Relaxed crystal structures

Mn2BiSb (Pnma), relaxed in r2SCAN:
{"group": "Pnma", "cell": {"a": 7.314, "b": 5.953, "c": 8.446}, "sites": [["Mn", "8d", 0.2375, 0.9972, 0.1243], ["Bi", "4c", 0.576, 0.25, 0.1221], ["Sb", "4c", 0.5909, 0.25, 0.6285]]}

Mn2BiAs (Pnma), relaxed in r2SCAN:
{"group": "Pnma", "cell": {"a": 6.975, "b": 5.955, "c": 8.052}, "sites": [["Mn", "8d", 0.2138, 0.9919, 0.1188], ["Bi", "4c", 0.562, 0.25, 0.1189], ["As", "4c", 0.5994, 0.25, 0.6322]]}

Mn2SnBi (Pnma), relaxed in r2SCAN:
{"group": "Pnma", "cell": {"a": 7.242, "b": 5.965, "c": 8.337}, "sites": [["Mn", "8d", 0.2391, 0.9955, 0.1245], ["Bi", "4c", 0.5766, 0.25, 0.1244], ["Sn", "4c", 0.59, 0.25, 0.6266]]}

Mn2SnSb (Pnma), relaxed in r2SCAN:
{"group": "Pnma", "cell": {"a": 7.101, "b": 5.808, "c": 8.19}, "sites": [["Mn", "8d", 0.2535, 0.9993, 0.1254], ["Sb", "4c", 0.5863, 0.25, 0.1271], ["Sn", "4c", 0.5805, 0.25, 0.6221]]}

Mn2BiTe (Pnma), relaxed in r2SCAN:
{"group": "Pnma", "cell": {"a": 7.377, "b": 6.149, "c": 8.599}, "sites": [["Mn", "8d", 0.2414, 0.0022, 0.1259], ["Bi", "4c", 0.5776, 0.25, 0.1171], ["Te", "4c", 0.5838, 0.25, 0.6285]]}

Mn2BiSb (P-6m2), relaxed in r2SCAN:
{"group": "P-6m2", "cell": {"a": 4.218, "c": 5.976}, "sites": [["Mn", "2g", 0, 0, 0.2582], ["Bi", "1c", "1/3", "2/3", 0], ["Sb", "1f", "2/3", "1/3", 0.5]]}

Mn2BiSb (P4mm), relaxed in r2SCAN:
{"group": "P4mm", "cell": {"a": 4.568, "c": 5.523}, "sites": [["Mn", "2c", 0.5, 0, 0], ["Bi", "1a", 0, 0, 0.3023], ["Sb", "1b", 0.5, 0.5, 0.7339]]}

Mn2BiSb (Pmmn), relaxed in r2SCAN:
{"group": "Pmmn", "origin": 2, "cell": {"a": 4.232, "b": 5.93, "c": 7.322}, "sites": [["Mn", "4e", 0.25, 0.0007, 0.2364], ["Bi", "2a", 0.25, 0.25, 0.5814], ["Sb", "2b", 0.25, 0.75, 0.9127]]}
